BiCu2PS2 (I4/mmm)

BiCu2PS2 was modelled from YCu2PS2 (I4/mmm; itself a randomly generated crystal) by replacing Y by Bi.

How was it computed?
We optimised the atoms and lattice with plane-wave PBEsol in VASP, keeping the symmetry. We then ran rSCAN (GPAW) on the result. For comparison we relaxed it with the machine-learned potential MACE-MPA-0.

Computing times, on virtual CPUs of a shared server
Method | k-points | One run
PBEsol (VASP) | 10×10×10 | not given
rSCAN (GPAW) | 10×10×10 | 11 min on 8 CPUs
MACE-MPA-0 | n/a | under 1 s on 1 CPU
One run is the wall time to compute the 6-atom cell from scratch, at fixed geometry with those k-points, plus any analysis of its bands, orbitals and charges, which differs between methods.

A machine-learned potential finds that this structure, once disturbed, distorts and gains at least 10 meV per atom. The density of states is a broadened average over interpolated bands, and can be 20% or more from the value at the Fermi level itself. The formation energy's elemental references include orthorhombic P and the S8 molecule.

What does the calculation predict?
Method | Formation energy (eV/atom) | Volume per atom (Å³) | Bulk modulus (GPa) | Density of states at E_F (states/eV per atom)
PBEsol | 0.023 | 20.21 | n/a | 0.76
MACE-MPA-0 | 0.031 | 21.56 | 49 | n/a
rSCAN | n/a | n/a | n/a | 0.69

It has no band gap in PBEsol, and the states at the Fermi level are mainly Cu d and S p.

What is known of its stability?
At 0 K, MACE-MPA-0 finds it unstable, with imaginary vibration at the zone centre (down to 73i cm⁻¹). In PBEsol it is unstable against its elements.

Where are the atoms?
data_BiCu2PS2
_symmetry_space_group_name_H-M 'I4/mmm'
_symmetry_Int_Tables_number 139
_cell_length_a 3.872
_cell_length_b 3.872
_cell_length_c 16.176
_cell_angle_alpha 90
_cell_angle_beta 90
_cell_angle_gamma 90
loop_
_atom_site_label
_atom_site_fract_x
_atom_site_fract_y
_atom_site_fract_z
P1 0 0 0
S1 0 0 0.3259
Cu1 0 0.5 0.25
Bi1 0 0 0.5